Relaxed point defects in AmN (Fm-3m)

Each is one defect in a periodic cell, named by the atoms that it adds and removes. Nearby atoms may have rearranged, and its site needn't be the most stable one. Unless it was free, the lattice is the bulk crystal's, which may come from another functional.

O in place of one N atom (Am27N26O, net moment 163 μB), relaxed in r2SCAN:
54
Lattice="7.5044 0 -7.5044 -7.5044 -7.5044 0 0 7.5044 -7.5044" pbc="T T T"
N 0.005 0.005 -12.507
O 2.501 2.501 -12.507
N 4.998 4.998 -12.507
Am -2.499 -2.499 -10.004
N -0.001 -2.501 -10.005
N -2.501 -0.001 -10.005
Am -0.002 -0.002 -10.004
N 2.501 0.005 -10.01
N 0.005 2.501 -10.01
Am 2.501 2.501 -9.989
N 4.998 2.501 -10.01
N 2.501 4.998 -10.01
N 0.005 -5.003 -7.5
N -2.501 -2.501 -7.505
Am -0.002 -2.499 -7.507
N 2.501 -2.506 -7.5
N -5.003 0.005 -7.5
Am -2.499 -0.002 -7.507
N -0.001 -0.001 -7.505
Am 2.501 0 -7.505
N 5.004 -0.001 -7.505
N -2.506 2.501 -7.5
Am 0 2.501 -7.505
N 2.501 2.501 -7.523
Am 5.003 2.501 -7.505
N -0.001 5.004 -7.505
Am 2.501 5.003 -7.505
N -2.483 -5.003 -5.003
Am -0.017 -5.003 -5.003
N -5.003 -2.483 -5.003
Am -2.501 -2.501 -5.003
N 0.005 -2.506 -5.003
Am 2.501 -2.484 -5.003
Am -5.003 -0.017 -5.003
N -2.506 0.005 -5.003
Am 0 0 -5.003
N 2.501 -0.019 -5.003
Am 5.003 0 -5.003
Am -2.484 2.501 -5.003
N -0.019 2.501 -5.003
Am 2.501 2.501 -5.003
Am 0 5.003 -5.003
N -5.003 -5.003 -2.483
Am -2.501 -5.003 -2.501
Am -5.003 -2.501 -2.501
N -2.501 -2.501 -2.501
Am -0.002 -2.499 -2.499
Am -2.499 -0.002 -2.499
N -0.001 -0.001 -2.501
Am 2.501 0 -2.501
Am 0 2.501 -2.501
Am -5.003 -5.003 -0.017
Am -2.499 -2.499 -0.002
Am -0.002 -0.002 -0.002
